Computed properties of Rb2Li2TeSe (Imma)

Rb2Li2TeSe was modelled from RbLiTe (P4/nmm; itself a constructed crystal) by replacing 50% of the Te by Se in an ordered pattern.

How was it computed?
Structure relaxed by HSE06 in our DFT code. Relaxed separately: r2SCAN (our DFT code) and the machine-learned potential PET-OMat-S.

Computing times, on virtual CPUs of a shared Intel Xeon server
Method | k-points | One run
HSE06 (our DFT code) | 4×4×4 | 98 s on 4 CPUs
r2SCAN (our DFT code) | 4×4×4 | 1.7 min on 1 CPU
SCAN (VASP) | 4×4×4 | not given
mBEEF (VASP) | 4×4×4 | not given
M08-HX (VASP) | 2×2×2 | not given
PET-OMat-S | n/a | under 1 s on 1 CPU
One run is the wall time to compute the 12-atom cell from scratch, at fixed geometry with those k-points, plus any analysis of its bands, orbitals and charges, which differs between methods.

Spin-orbit coupling is left out of the properties listed below, though the crystal holds Te.

What does the calculation predict?
Property | HSE06 | r2SCAN | PET-OMat-S
Band gap (eV) | 3.06 | 2.81 | n/a
Formation energy (eV/atom) | −1.236 | −1.311 | −1.124
Volume per atom (Å³) | 29.71 | 29.73 | 30.30
Bulk modulus (GPa) | n/a | n/a | 18

In HSE06 the gap is nearly direct in this ordered cell. M08-HX typically makes a semiconductor's gap 2.1 eV too wide. The hybrid M08-HX in the program VASP disagrees on the band gap, giving 4.65 eV. Local-orbital PBEsol+D3(BJ) in the program SIESTA disagrees on the volume per atom, giving 26.95 Å³.

What is known of its stability?
At 0 K, HSE06 finds no imaginary vibration at the zone centre. Its HSE06 energy of mixing from RbLiTe and RbLiSe in the P4/nmm structure is +11 meV/atom.

Where are the atoms?
The crystal is orthorhombic (Imma). Its primitive cell in POSCAR format:
Rb2Li2TeSe
1.0
-4.8084 4.8084 0
-4.7822 -4.7822 0
4.7953 -0.0131 7.7519
Li Rb Se Te
4 4 2 2
Direct
0.0206 0 0
0.4794 0.5 0
0.0206 0.5 0
0.4794 0 0
0.9176 0.9176 0.3352
0.4168 0.4168 0.3337
0.5824 0.0824 0.6648
0.0832 0.5832 0.6663
0.1633 0.1633 0.8267
0.3367 0.8367 0.1733
0.6562 0.6562 0.8124
0.8438 0.3438 0.1876